Relaxed surfaces of ZnNi7Bi8Mg8 (F-43m)

Miller indices refer to the conventional cell with roughly a = 12.4 Å. A slab's termination, or an adsorbate's site, needn't be the most stable one. Unless it was free, the lattice is the bulk crystal's, which may come from another functional.

A (111) slab with H added as an adsorbate (Bi16HMg16Ni14Zn2), relaxed in r2SCAN with the first 36 atoms held:
49
Lattice="8.8342 0 0 -4.4171 7.6507 0 0 0 27.1023" pbc="T T F"
Bi 2.337 1.349 6.021
Bi 6.497 1.349 6.021
Bi 4.417 4.952 6.021
Bi 0 5.1 6.142
Zn 0 0 6.629
Ni -2.205 3.828 6.944
Ni 2.205 3.828 6.944
Ni 0 7.646 6.944
Mg 0 2.554 7.803
Mg -2.206 6.374 7.803
Mg 2.206 6.374 7.803
Mg 4.417 2.55 7.861
Bi 4.417 0.015 9.623
Bi 2.222 3.818 9.623
Bi 6.612 3.818 9.623
Bi 0 0 9.709
Ni 0 2.552 10.517
Ni 4.417 2.55 10.519
Ni -2.207 6.375 10.517
Ni 2.207 6.375 10.517
Mg 0 5.1 11.3
Mg 2.236 1.291 11.409
Mg 6.598 1.291 11.409
Mg 4.417 5.068 11.409
Bi 0 2.464 13.193
Bi 4.417 2.55 13.207
Bi -2.284 6.419 13.193
Bi 2.284 6.419 13.193
Ni 2.21 1.276 14.127
Ni 6.624 1.276 14.127
Zn 0 5.1 14.125
Ni 4.417 5.099 14.127
Mg 0 0 15.061
Mg 4.417 0.114 15.067
Mg 2.307 3.769 15.067
Mg 6.527 3.769 15.067
Bi 2.201 1.28 16.856
Bi 6.63 1.272 16.889
Bi 4.409 5.105 16.856
Bi -0.025 5.115 17.157
Ni 4.403 0.014 17.646
Ni 2.199 3.831 17.636
Ni 6.606 3.831 17.646
Ni 8.819 0.009 17.795
Mg 4.4 2.56 18.411
Mg 0.009 2.459 18.494
Mg 2.292 6.413 18.494
Mg -2.347 6.455 18.531
H -4.088 7.461 19.304
